Relaxed structures: Fm-3m NbC(100) on Fm-3m TaN(100)

1 cell of NbC(100) on 1 of TaN(100), with [01-1] along [011]; the film is strained by −1.9% and −1.9% in the plane and +0.7% along its normal. The learned potential PET-MAD placed the film on the substrate, for up to three pairs of terminations. DFT then relaxed up to 6 Å on each side of the interface, with the rest of the substrate held and the rest of the film rigid, and the same atoms of each slab alone.

The interface (6 C, 6 N, 6 Nb and 6 Ta atoms), relaxed in r2SCAN+rVV10:
24
Lattice="3.1032 0 0 0 3.1032 0 0 0 38.4" pbc="T T F"
N 2.826 3.003 6.722
Ta 1.272 1.448 7.083
Ta 2.865 3.025 9.008
N 1.314 1.476 9.259
N 2.802 3.011 11.263
Ta 1.259 1.462 11.474
Ta 0.055 0.081 13.443
N 1.585 1.623 13.759
N 3.059 0.018 15.687
Ta 1.496 1.564 15.97
Ta 0.116 0.117 18.029
N 1.673 1.674 18.165
C 0.102 0.108 20.264
Nb 1.648 1.659 20.431
Nb 0.102 0.109 22.595
C 1.653 1.66 22.565
C 0.099 0.105 24.84
Nb 1.653 1.657 24.763
Nb 0.1 0.104 27.062
C 1.652 1.656 27.062
C 0.1 0.103 29.324
Nb 1.651 1.655 29.265
Nb 0.103 0.106 31.409
C 1.654 1.656 31.642

The strained slab of Fm-3m NbC(100) alone (6 C and 6 Nb atoms), relaxed in r2SCAN+rVV10:
12
Lattice="3.1032 0 0 0 3.1032 0 0 0 25.6" pbc="T T F"
C 3.03 3.068 7.119
Nb 1.479 1.516 7.328
C 1.479 1.516 9.397
Nb 3.03 3.068 9.515
Nb 1.48 1.516 11.646
C 3.031 3.068 11.729
C 1.479 1.516 13.939
Nb 3.03 3.068 13.939
Nb 1.478 1.516 16.143
C 3.03 3.067 16.202
Nb 3.033 3.07 18.286
C 1.481 1.517 18.519
